Relaxed surfaces of Fe6UO12 (R-3)

Miller indices refer to the conventional cell with roughly a = 9.1 Å, c = 8.6 Å. A slab's termination, or an adsorbate's site, needn't be the most stable one. Unless it was free, the lattice is the bulk crystal's, which may come from another functional.

A (0001) slab (48 Fe, 96 O and 8 U atoms), relaxed in r2SCAN:
152
Lattice="9.1144 0 0 -0.06 15.7788 0 0 0 26.1215" pbc="T T F"
O 1.84 5.057 7.743
O 8.367 6.939 7.749
O 6.367 12.946 7.743
O 3.78 14.829 7.749
O 8.021 3.784 7.75
O 3.433 11.674 7.75
O 5.683 1.224 8.363
O 2.798 2.366 8.366
O 5.234 4.354 8.368
O 1.096 9.113 8.363
O 7.325 10.256 8.366
O 0.647 12.244 8.368
Fe 3.832 0.742 8.61
Fe 6.575 2.918 8.6
Fe 3.292 4.198 8.602
U 0.011 5.264 8.63
Fe 8.36 8.632 8.61
Fe 1.988 10.808 8.6
Fe 7.82 12.088 8.602
U 4.539 13.153 8.63
O 1.759 0.008 9.212
O 8.266 1.467 9.188
Fe 1.02 1.816 9.229
Fe 5.684 6.079 9.209
Fe 2.461 7.852 9.232
O 6.286 7.897 9.212
O 3.679 9.356 9.188
Fe 5.547 9.706 9.229
Fe 1.097 13.969 9.209
Fe 6.989 15.741 9.232
O 3.691 6.364 9.251
O 8.218 14.253 9.251
O 0.875 3.728 9.863
O 7.373 5.279 9.891
O 0.88 6.78 9.881
O 5.402 11.618 9.863
O 2.786 13.168 9.891
O 5.408 14.669 9.881
O 3.745 1.061 10.595
O 6.401 2.682 10.57
O 3.616 4.149 10.59
O 8.272 8.95 10.595
O 1.814 10.571 10.57
O 8.143 12.038 10.59
O 0.928 1.619 11.227
O 5.518 6.338 11.229
O 2.75 7.882 11.233
O 5.455 9.509 11.227
O 0.931 14.228 11.229
O 7.278 15.771 11.233
Fe 3.592 6.057 11.333
Fe 8.119 13.947 11.333
Fe 2.131 0.059 11.36
Fe 8.02 1.792 11.388
Fe 6.658 7.948 11.361
Fe 3.433 9.681 11.388
U 4.593 2.641 11.66
U 0.005 10.53 11.66
Fe 1.253 3.589 11.837
Fe 5.781 11.479 11.837
Fe 7.094 5.077 11.873
Fe 0.87 7.136 11.876
Fe 2.506 12.966 11.873
Fe 5.397 15.025 11.876
O 8.37 3.631 12.097
O 1.801 5.396 12.075
O 8.13 6.726 12.082
O 3.783 11.521 12.097
O 6.328 13.285 12.075
O 3.543 14.615 12.082
O 5.464 1.13 12.74
O 0.877 9.019 12.74
O 2.849 2.665 12.758
O 5.485 4.126 12.753
O 7.376 10.554 12.758
O 0.898 12.015 12.753
O 8.312 1.526 13.382
O 3.704 6.419 13.368
O 6.341 7.88 13.364
O 3.725 9.415 13.382
O 8.231 14.309 13.368
O 1.753 15.769 13.364
O 1.059 3.819 14.04
O 7.388 5.149 14.046
O 0.819 6.914 14.025
O 5.586 11.708 14.04
O 2.801 13.038 14.046
O 5.346 14.803 14.025
Fe 8.319 3.409 14.246
Fe 2.096 5.468 14.249
Fe 3.732 11.298 14.246
Fe 6.623 13.358 14.249
Fe 7.936 6.956 14.284
Fe 3.348 14.845 14.284
U 0.069 0.015 14.462
U 4.597 7.904 14.462
Fe 5.757 0.864 14.734
Fe 1.169 8.753 14.734
Fe 2.531 2.597 14.761
Fe 5.597 4.488 14.789
Fe 7.058 10.486 14.761
Fe 1.01 12.377 14.789
O 3.734 1.036 14.895
O 6.439 2.664 14.889
O 3.671 4.207 14.892
O 8.261 8.926 14.895
O 1.852 10.553 14.889
O 8.198 12.096 14.892
O 0.917 1.595 15.526
O 5.573 6.396 15.531
O 5.444 9.484 15.526
O 0.986 14.285 15.531
O 2.788 7.863 15.552
O 7.315 15.752 15.552
O 8.309 3.765 16.241
O 1.816 5.266 16.231
O 3.722 11.655 16.241
O 6.344 13.156 16.231
O 8.314 6.817 16.259
O 3.727 14.706 16.259
Fe 3.642 0.839 16.893
O 5.51 1.189 16.934
O 2.903 2.648 16.909
Fe 6.728 2.693 16.89
O 5.498 4.181 16.87
Fe 3.505 4.466 16.912
Fe 8.17 8.729 16.893
O 0.923 9.078 16.934
O 7.431 10.537 16.909
Fe 2.141 10.583 16.89
O 0.911 12.071 16.87
Fe 8.032 12.355 16.912
Fe 0.829 1.913 17.511
U 0.063 5.281 17.491
Fe 5.897 6.347 17.52
Fe 2.614 7.627 17.521
Fe 5.357 9.803 17.511
U 4.59 13.171 17.491
Fe 1.31 14.236 17.52
Fe 7.141 15.516 17.521
O 1.864 0.289 17.756
O 8.094 1.432 17.758
O 3.955 6.191 17.754
O 6.392 8.179 17.756
O 3.506 9.321 17.758
O 8.482 14.08 17.754
O 0.822 3.606 18.372
O 7.349 5.488 18.378
O 1.168 6.761 18.371
O 5.35 11.495 18.372
O 2.762 13.377 18.378
O 5.696 14.65 18.371

A (11-20) slab (24 Fe, 48 O and 4 U atoms), relaxed in r2SCAN:
76
Lattice="5.9779 0 0 -1.9405 7.4743 0 0 0 33.263" pbc="T T F"
O 3.315 0.832 8.036
O -0.333 4.964 8.038
Fe 0.549 6.565 8.198
O 0.008 2.16 8.666
Fe 5.059 0.429 8.83
O 3.217 3.345 8.932
O 2.184 6.086 8.894
Fe 1.963 1.911 8.965
O -0.925 7.432 9.037
U -0.96 3.847 9.623
O 0.889 4.092 10.573
O 4.956 0.271 10.745
O 4.211 5.482 10.741
Fe 2.219 5.653 10.73
O 2.095 1.633 10.836
Fe -1.036 7.307 11.122
O 4.514 2.888 11.445
O 0.713 6.686 11.582
Fe 3.647 1.097 11.932
Fe 1.351 2.954 12.236
O 2.407 4.744 12.553
O 0.54 1.144 12.678
Fe 4.138 4.079 13.069
O 2.925 2.333 13.353
Fe 0.929 5.77 13.429
O -1.107 5.988 13.404
O 0.111 3.817 13.479
O 2.186 7.378 13.513
U 0.01 0.159 14.39
O 1.878 0.417 15.242
O 3.929 4.011 15.154
O 5.162 1.855 15.257
Fe 3.142 2.051 15.265
O 1.164 5.47 15.321
Fe -0.061 3.725 15.508
O 1.632 3.017 16.124
O 3.532 6.675 16.137
Fe 2.678 4.839 16.413
Fe 0.41 6.739 16.85
O 3.396 1.088 17.139
O -0.445 4.903 17.126
Fe 5.089 0.379 17.755
O 1.923 6.108 17.942
Fe 1.886 2.054 17.998
O -0.134 2.249 18.006
O 3.15 3.687 18.021
O 1.099 0.093 18.109
U -0.96 3.945 18.873
O 4.917 0.287 19.784
O 0.902 4.2 19.75
Fe 2.159 5.809 19.834
O 2.103 1.771 19.91
O 4.194 5.59 19.859
Fe 0.89 0.025 20.194
O 4.488 2.96 20.586
O 0.681 6.835 20.71
Fe 3.677 1.15 21.027
Fe 1.38 3.007 21.331
O 2.374 4.893 21.681
O 0.514 1.216 21.818
Fe 4.124 4.271 22.141
O 2.933 2.471 22.427
O 0.072 3.834 22.519
Fe 0.868 5.926 22.533
O -1.124 6.097 22.522
O 4.139 0.012 22.69
U 0.01 0.257 23.64
O 4.013 4.147 24.226
O 1.811 0.76 24.331
Fe 3.065 2.194 24.298
Fe -0.031 3.676 24.433
O 0.904 5.493 24.369
O 5.02 1.944 24.597
Fe 2.539 5.014 25.065
O 1.713 3.272 25.227
O 3.421 6.614 25.225
